Relaxed surfaces of AlOI (Pca21)

Miller indices refer to the conventional cell with roughly a = 5.5 Å, b = 9.4 Å, c = 5.0 Å. A slab's termination, or an adsorbate's site, needn't be the most stable one. Unless it was free, the lattice is the bulk crystal's, which may come from another functional.

A (010) slab (8 Al, 8 I and 8 O atoms), relaxed in r2SCAN+rVV10:
24
Lattice="5.042 0 0 0 5.7686 0 0 0 29.7294" pbc="T T F"
I 2.009 0.015 7.14
I 4.53 2.869 7.14
Al 0.007 3.447 9.466
Al 2.528 5.206 9.466
O 1.741 3.631 9.945
O 4.262 5.022 9.945
O 1.741 0.746 10.469
O 4.262 2.138 10.469
Al 0.007 0.562 10.947
Al 2.528 2.322 10.947
I 2.008 2.899 13.277
I 4.529 5.754 13.277
I 2.008 0.015 16.452
I 4.529 2.87 16.452
Al 0.007 3.447 18.782
Al 2.528 5.206 18.782
O 1.741 3.63 19.26
O 4.262 5.022 19.26
O 1.741 0.747 19.785
O 4.262 2.138 19.785
Al 0.007 0.562 20.264
Al 2.528 2.322 20.264
I 2.009 2.9 22.59
I 4.53 5.753 22.59

A (120) slab (12 Al, 12 I and 12 O atoms), relaxed in r2SCAN+rVV10:
36
Lattice="5.042 0 0 0 14.8241 0 0 0 26.3224" pbc="T T F"
I 4.391 12.57 6.995
I 4.075 7.219 8.188
I 2.071 0.607 8.637
O 1.277 10.275 8.642
Al 0.104 9.152 9.231
Al 0.158 11.972 9.27
O 4.144 10.528 9.794
Al 2.435 10.59 9.881
O 1.771 12.212 10.12
Al 2.684 13.738 10.314
O 4.397 13.254 10.47
I 4.683 2.89 10.848
I 1.62 8.597 11.408
O 1.895 14.127 11.922
Al 0.192 13.545 12.028
O 4.431 0.133 12.84
Al 0.187 1.759 12.971
I 2.167 5.141 13.021
I 4.688 11.462 13.302
Al 2.708 0.02 13.352
O 1.91 1.646 13.483
Al 2.713 3.058 14.294
O 4.416 2.476 14.4
I 4.141 8.007 14.915
I 2.162 13.714 15.474
O 1.876 3.349 15.852
Al 0.163 2.865 16.008
O 4.292 4.391 16.202
Al 4.956 6.014 16.441
O 1.623 6.075 16.528
Al 2.679 4.631 17.052
Al 2.625 7.451 17.091
I 4.592 1.172 17.685
O 3.798 6.328 17.68
I 1.554 9.385 18.135
I 1.87 4.033 19.327
